Relaxed structures from a DFT study of an O vacancy near the interface of Al2O3 on Si(001)

They can include metastable forms and reference structures, such as a clean host or a free molecule. Learned potentials proposed many of the starting structures, and made any amorphous part.

A periodic cell (Al108H8O185Si208, charge +1, net moment 1 μB), relaxed in HSE06:
509
Lattice="10.8885 10.8885 0 -10.8885 10.8885 0 0.0498 0.3116 31.9149" pbc="T T T"
O -1.406 1.661 0.132
O 1.421 4.207 0.065
O 4.017 7.07 0.118
O -6.93 7.162 0.117
O 1.418 15.099 0.078
Si 0.187 5.25 0.448
Si 5.119 5.932 0.537
Si -5.841 5.992 0.522
Si -4.913 10.422 0.514
Si 6.016 10.45 0.5
Si -0.322 0.525 0.588
Si -2.518 13.466 0.554
Si 0.238 16.175 0.564
Si 2.525 3.144 0.67
Si 3.016 8.231 0.707
Si -3.178 8.778 0.667
Si 7.72 8.776 0.673
Si -0.198 11.348 0.701
Si 8.223 13.517 0.653
Si 2.545 14.07 0.741
Si -7.919 8.287 0.797
Si 1.328 6.939 1.75
Si -4.028 12.224 1.837
Si 1.365 1.531 1.908
Si -1.38 4.206 1.873
Si 4.098 4.309 1.925
Si -4.135 7.002 1.856
Si 6.786 6.988 1.861
Si -1.411 9.711 1.891
Si 9.496 9.721 1.865
Si 6.778 12.24 1.913
Si -1.346 15.06 1.89
Si 1.352 17.841 1.863
Si -6.598 9.69 2.037
Si 4.288 9.675 1.97
Si 1.411 12.444 2.001
Si 4.083 15.267 1.981
Si -5.387 13.727 3.143
Si -2.722 5.623 3.176
Si 0.02 8.307 3.159
Si 2.832 11.036 3.243
Si -8.098 11.061 3.224
Si 5.452 13.751 3.193
Si -2.706 16.488 3.179
Si -0.002 19.219 3.19
Si -0.021 2.878 3.288
Si 2.686 5.645 3.252
Si 8.192 11.035 3.344
Si -0.016 13.756 3.346
Si 2.691 16.55 3.344
Si -5.368 8.285 3.405
Si 5.518 8.288 3.373
Si -2.696 11.033 3.357
Si 1.403 9.664 4.544
Si -4.055 15.105 4.543
Si -4.055 4.23 4.552
Si 1.367 4.25 4.614
Si -1.355 6.976 4.562
Si 4.075 6.953 4.639
Si -9.492 9.682 4.556
Si -6.765 12.437 4.584
Si 4.113 12.435 4.624
Si -1.357 17.858 4.574
Si -1.339 1.521 4.668
Si -6.801 6.969 4.697
Si -4.021 9.658 4.721
Si 6.87 9.653 4.704
Si -1.344 12.397 4.696
Si 1.361 15.141 4.666
Si 5.468 5.569 5.936
Si 0.053 0.143 5.959
Si -2.71 2.902 5.978
Si 2.753 2.891 5.957
Si -5.41 5.569 5.965
Si 0.008 5.62 5.955
Si -2.653 8.298 6.025
Si 2.733 8.33 5.972
Si 8.222 8.292 6.022
Si -8.162 8.352 5.994
Si 0.06 11.013 5.962
Si -5.425 11.065 5.985
Si 5.476 11.059 5.989
Si -2.717 13.789 5.988
Si 2.739 13.766 5.994
Si 0.001 16.516 5.984
Si 1.402 1.511 7.323
Si 4.117 4.236 7.317
Si -1.337 4.255 7.331
Si -4.05 6.932 7.341
Si 6.825 6.925 7.33
Si 1.382 6.967 7.332
Si -6.788 9.698 7.346
Si -1.29 9.677 7.347
Si 4.101 9.685 7.332
Si 9.594 9.68 7.336
Si 1.39 12.385 7.343
Si -1.347 15.142 7.344
Si 4.118 15.12 7.332
Si 1.382 17.865 7.348
Si -4.061 12.417 7.353
Si 6.838 12.418 7.351
Si 0.026 2.873 8.681
Si -2.683 5.598 8.713
Si 2.766 5.599 8.677
Si -5.413 8.318 8.687
Si 0.049 8.33 8.712
Si 5.471 8.312 8.682
Si -8.144 11.045 8.71
Si -2.665 11.045 8.688
Si 2.747 11.028 8.709
Si 8.226 11.044 8.688
Si -5.426 13.785 8.697
Si 0.016 13.755 8.691
Si 5.469 13.778 8.701
Si -2.697 16.487 8.714
Si 2.766 16.489 8.686
Si 0.041 19.228 8.714
Si 1.399 4.236 10.026
Si -4.025 9.674 10.037
Si 6.861 9.671 10.03
Si -6.775 12.409 10.036
Si 4.115 12.399 10.034
Si 1.395 15.122 10.028
Si -1.334 17.878 10.048
Si -1.321 1.514 10.08
Si -4.044 4.235 10.063
Si -6.759 6.949 10.064
Si 4.126 6.946 10.061
Si -1.326 6.987 10.052
Si -9.499 9.686 10.09
Si 1.392 9.678 10.093
Si -1.329 12.4 10.088
Si -4.05 15.123 10.065
Si -2.713 2.865 11.435
Si 2.741 2.858 11.389
Si -5.356 5.618 11.437
Si 0.045 5.619 11.368
Si -8.13 8.304 11.418
Si -2.679 8.328 11.44
Si 2.759 8.297 11.421
Si 8.203 8.326 11.438
Si -5.37 11.075 11.362
Si 5.519 11.067 11.361
Si 2.739 13.738 11.385
Si -2.719 13.754 11.439
Si -5.36 16.506 11.438
Si 0.039 16.509 11.364
Si 0.026 0.149 11.472
Si 0.026 11.033 11.473
Si -1.349 4.297 12.7
Si -6.705 9.695 12.668
Si 4.185 9.687 12.669
Si -6.728 15.074 12.693
Si 4.158 15.07 12.685
Si -1.349 15.184 12.7
Si 1.402 1.525 12.81
Si 1.381 6.937 12.782
Si -3.987 6.97 12.85
Si 9.518 9.688 12.842
Si -4.062 12.381 12.834
Si 1.403 12.407 12.812
Si 6.83 12.376 12.827
Si 1.378 17.829 12.775
Si -1.366 9.687 12.851
Si -3.99 17.854 12.851
Si 2.826 5.526 14.011
Si 2.822 16.414 14
Si -0.049 2.948 14.054
Si -5.361 8.43 14.099
Si 5.523 8.42 14.104
Si -8.029 10.999 14.06
Si 2.861 10.987 14.061
Si -0.047 13.837 14.054
Si -2.608 5.577 14.223
Si -0.01 8.279 14.167
Si -5.436 13.765 14.169
Si 5.449 13.758 14.159
Si -2.608 16.463 14.222
Si -0.014 19.171 14.159
Si -2.737 11.045 14.272
Si 8.151 11.04 14.268
Si -6.735 6.974 15.252
Si 4.156 6.968 15.273
Si 1.444 4.193 15.356
Si -9.448 9.673 15.355
Si 1.45 9.661 15.368
Si 1.447 15.082 15.357
Si -1.388 1.657 15.512
Si 4.108 12.363 15.549
Si -1.385 12.547 15.517
Si -4.044 15.09 15.534
Si 6.835 15.088 15.52
Si -6.784 12.374 15.554
Si -1.288 6.946 15.685
Si -4.115 9.692 15.71
Si 6.777 9.678 15.705
Si -1.285 17.831 15.677
Si 0.471 0.609 16.4
Si 0.475 11.493 16.394
Si -5.189 5.911 16.63
Si 2.676 8.124 16.634
Si -8.73 13.179 16.56
Si 2.165 13.174 16.553
Si 2.674 19.025 16.606
Si 5.707 5.906 16.652
Si 0.521 5.801 16.756
Si 0.526 16.696 16.755
Si -2.912 8.11 17.029
Si -2.918 13.62 17.044
Si 7.955 13.614 17.025
Si -2.905 18.988 17.026
Si -5.283 11.332 17.082
Si 5.607 11.311 17.076
O 1.574 7.006 17.187
O 1.576 17.908 17.158
O -4.04 6.92 17.285
O -4.031 17.802 17.309
O -3.908 12.276 17.513
O 6.978 12.262 17.497
H 0.171 0.335 17.838
H 4.925 5.35 17.773
O -7.311 8.731 17.792
O 3.586 8.706 17.823
H 0.172 11.213 17.829
H 4.919 16.252 17.756
O 2.171 2.361 18.23
O 0.438 5.03 18.206
O 2.186 13.243 18.22
O 0.443 15.939 18.211
O -2.379 8.754 18.411
O 8.535 8.752 18.395
O -2.613 3.339 18.461
O -2.589 14.221 18.485
O 5.226 11.24 18.723
O -5.683 11.283 18.722
Al 1.072 14.513 19.232
Al 1.087 3.63 19.25
O -9.391 10.043 19.313
O 1.469 10.037 19.315
Al 1.616 11.743 19.274
Al -9.266 11.751 19.286
Al -7.162 8.28 19.443
Al -3.848 11.791 19.396
Al 7.045 11.762 19.382
Al 3.738 8.264 19.477
O 2.526 4.684 19.587
O -5.469 7.618 19.602
O -2.091 11.494 19.623
O 8.806 11.486 19.597
O 2.512 15.546 19.592
O 0.372 2.057 19.742
Al 1.17 6.064 19.709
O 5.441 7.605 19.652
O 0.355 12.944 19.685
Al 1.179 16.928 19.746
O -2.976 5.622 19.814
O -5.439 15.599 19.844
O 5.43 15.564 19.81
Al -2.242 9.647 19.942
Al 8.675 9.623 19.929
O -2.934 16.486 19.889
Al -4.639 6.152 19.993
O 2.25 7.481 20.028
O 2.257 18.363 20.008
Al -3.287 3.778 20.11
O -0.199 7.214 20.054
Al -3.228 14.655 20.149
Al -4.59 17.047 20.063
O -0.174 18.09 20.112
O -3.989 10.189 20.321
O 6.947 10.16 20.329
O -4.286 13.184 20.332
O 6.584 13.159 20.294
Al 0.852 8.778 20.374
Al -6.426 11.105 20.395
Al 4.467 11.104 20.403
Al 0.868 19.663 20.356
O 2.916 11.933 20.491
O -7.972 11.953 20.508
Al -1.062 1.601 20.627
Al 3.927 4.457 20.57
O 0.321 4.699 20.577
Al -1.786 6.663 20.631
Al -1.03 12.481 20.639
Al 3.918 15.277 20.561
O 0.292 15.559 20.578
O -6.603 9.415 20.683
O 4.306 9.411 20.704
Al -1.729 17.497 20.721
O -0.705 20.508 20.841
O -0.734 9.599 20.857
Al -4.865 8.723 20.951
Al 6.039 8.735 20.971
O -1.813 3.151 21.127
O -2.821 8.123 21.073
O -2.768 18.978 21.094
O -1.795 14.01 21.186
O 4.148 13.893 21.636
O -6.717 13.963 21.633
O -4.759 6.592 21.754
O 6.159 6.594 21.825
O -5.697 11.647 21.935
O 5.26 11.597 21.924
O 3.43 5.521 22.018
O -0.227 11.807 22.039
Al 5.873 13.362 22.043
O 6.931 14.932 21.998
O 3.425 16.343 21.988
O -0.328 0.916 22.091
Al -0.483 4.51 22.099
O 1.379 9.184 22.148
Al -7.991 12.806 22.055
Al 2.825 12.757 22.058
Al -5.015 13.396 22.068
O -3.93 14.937 22.086
Al -0.42 15.283 22.149
O 1.394 20.077 22.121
O -1.812 5.739 22.169
O 1.581 3.133 22.342
O -1.762 16.573 22.267
O 1.543 13.964 22.395
Al -0.227 10.036 22.544
Al -0.214 20.897 22.546
O -4.702 9.149 22.714
O 6.282 9.128 22.743
Al 4.685 17.296 22.718
Al 4.692 6.47 22.768
Al -2.561 3.131 22.905
Al -2.65 8.439 22.87
Al 8.243 8.444 22.878
Al -4.243 10.933 22.913
Al 6.716 10.922 22.902
O 7.42 12.538 22.86
O -3.532 12.557 22.929
Al 2.178 4.676 22.959
Al -3.649 5.589 23.035
Al -2.544 13.993 22.99
Al 2.214 15.485 22.979
O 0.706 5.608 23.071
O 0.758 16.447 23.06
Al -3.629 16.46 23.11
O -6.873 7.892 23.235
O -0.859 19.179 23.242
Al 0.487 1.936 23.332
O 4.017 7.973 23.283
O -0.884 8.283 23.253
O -2.564 10.202 23.253
O 8.427 10.205 23.319
O 2.218 11.73 23.341
O -0.797 3.21 23.383
Al 2.432 8.738 23.438
O -8.786 11.886 23.351
Al 2.455 19.533 23.359
Al 0.454 12.663 23.537
O -0.801 14.028 23.468
O -3.236 7.158 23.92
Al 0.049 17.821 23.945
Al -0.003 6.947 24.014
O -5.64 13.598 23.992
O 5.388 13.596 23.964
O 5.524 16.434 23.961
O -5.38 16.461 24.016
O -3.187 18.057 23.982
O -2.914 4.385 24.198
Al -5.885 9.146 24.22
O -0.185 10.856 24.249
Al 5.012 9.179 24.301
O -2.907 15.241 24.334
O 0.018 21.623 24.341
O 2.973 4.147 24.431
O 3.061 14.993 24.421
O -5.194 10.819 24.49
O 5.791 10.808 24.497
O 1.455 7.814 24.618
O -7.676 9.731 24.573
O 1.518 18.648 24.57
Al -6.133 15.093 24.71
Al 4.818 15.062 24.685
O 3.217 9.715 24.774
Al -1.786 10.478 24.837
Al 9.229 10.474 24.885
Al -8.781 11.118 24.981
Al 2.258 11.37 25.107
Al -5.905 12.274 25.092
Al 5.239 12.317 25.128
O 1.161 12.946 25.292
O 0.819 2.329 25.416
O -0.562 17.002 25.377
O -0.572 5.934 25.454
Al -2.092 4.912 25.624
Al -3.488 7.669 25.605
Al 7.415 7.699 25.636
O -5.171 8.288 25.616
O -7.601 12.394 25.592
Al -1.957 15.937 25.599
O 5.749 8.296 25.69
O -2.33 9.03 25.704
O 3.596 12.448 25.704
Al 2.394 3.176 25.854
O 8.44 9.196 25.852
Al 2.444 14.037 25.875
O 8.928 11.865 26.011
Al 2.043 8.541 26.186
O -2.395 11.475 26.184
Al 2.059 19.189 26.204
Al -0.651 2.2 26.405
O -3.136 6.099 26.4
O 1.463 10.29 26.426
O -9.34 10.086 26.46
O -6.367 15.19 26.479
O 4.584 15.157 26.468
O -3.08 17.036 26.453
O -1.717 3.522 26.607
O -5.1 12.832 26.581
O 6.101 12.915 26.575
O 1.973 15.775 26.59
O 2.002 4.996 26.677
O 3.445 7.538 26.762
O -0.983 15.094 26.836
O 3.53 18.275 26.754
Al 0.483 5.957 26.894
Al 0.377 16.548 26.926
Al 3.559 16.545 27.117
Al 3.652 5.806 27.203
O 0.827 7.657 27.23
Al -3.58 12.248 27.185
Al 7.679 12.513 27.231
O 0.867 18.324 27.193
Al -5.661 8.111 27.41
Al 5.131 8.136 27.421
Al -2.683 9.763 27.354
Al 8.244 9.603 27.598
O -3.662 8.286 27.666
O -8.093 13.742 27.66
O 2.801 13.724 27.714
Al 4.898 13.726 27.693
Al -6.141 13.762 27.718
Al -10.321 10.665 27.811
Al 0.425 10.867 27.752
O 7.255 8.185 27.914
O -0.967 9.753 27.941
O -0.142 1.42 27.963
Al -1.218 13.839 28.009
O -0.89 20.516 27.973
O 5.287 6.45 28.086
Al -3.267 6.585 28.123
O 7.285 10.995 28.146
O -5.235 6.485 28.179
O -3.847 10.888 28.242
O -2.946 13.55 28.152
Al -3.037 17.441 28.173
O -6.195 9.432 28.349
O 4.851 9.524 28.344
O -0.262 12.399 28.344
O 0.285 5.011 28.4
O -1.456 6.889 28.487
Al -0.309 8.178 28.529
Al -0.117 18.944 28.511
Al 1.844 4.209 28.6
O -1.311 17.712 28.557
O 0.61 16.05 28.695
O 4.514 12.249 28.757
O -6.461 12.276 28.834
Al 2.017 15.026 28.838
O 3.246 5.225 28.931
O 1.824 10.926 28.933
Al 2.773 12.396 28.929
O 5.851 14.591 28.924
O 3.475 16.038 28.86
O -9.019 10.966 29.009
Al -8.191 12.493 28.972
O -5.279 14.697 28.976
Al -5.454 10.748 29.143
Al 5.61 10.841 29.104
O -2.974 5.237 29.244
O -2.876 16.102 29.283
Al 5.195 16.187 29.41
Al -1.156 5.281 29.485
Al 4.932 5.391 29.471
Al -3.599 14.535 29.54
O -1.382 3.353 29.639
Al 7.614 14.425 29.597
Al -0.178 2.097 29.735
O 1.485 2.768 29.677
O -0.961 14.378 29.688
Al -0.969 16.227 29.653
O 0.697 19.557 29.826
O 0.492 8.636 29.926
O 1.707 13.548 29.869
Al 0.021 12.957 30.187
Al 1.402 9.956 30.395
Al -9.542 10.066 30.472
O 5.841 10.958 30.817
O 0.183 0.566 30.866
O -5.228 10.886 30.86
O -0.534 5.869 30.994
O -5.291 16.537 31.007
O 5.513 16.548 31.032
O 0.431 11.343 31.059
H -2.712 8.703 31.2
H 8.173 8.706 31.198
O -3.337 14.062 31.152
O -0.543 16.911 31.171
O 7.38 14.181 31.286
H -7.583 13.703 31.442
O 2.651 9.58 31.46
H 3.395 13.739 31.579
O -8.46 9.736 31.716
O -1.094 12.885 31.886
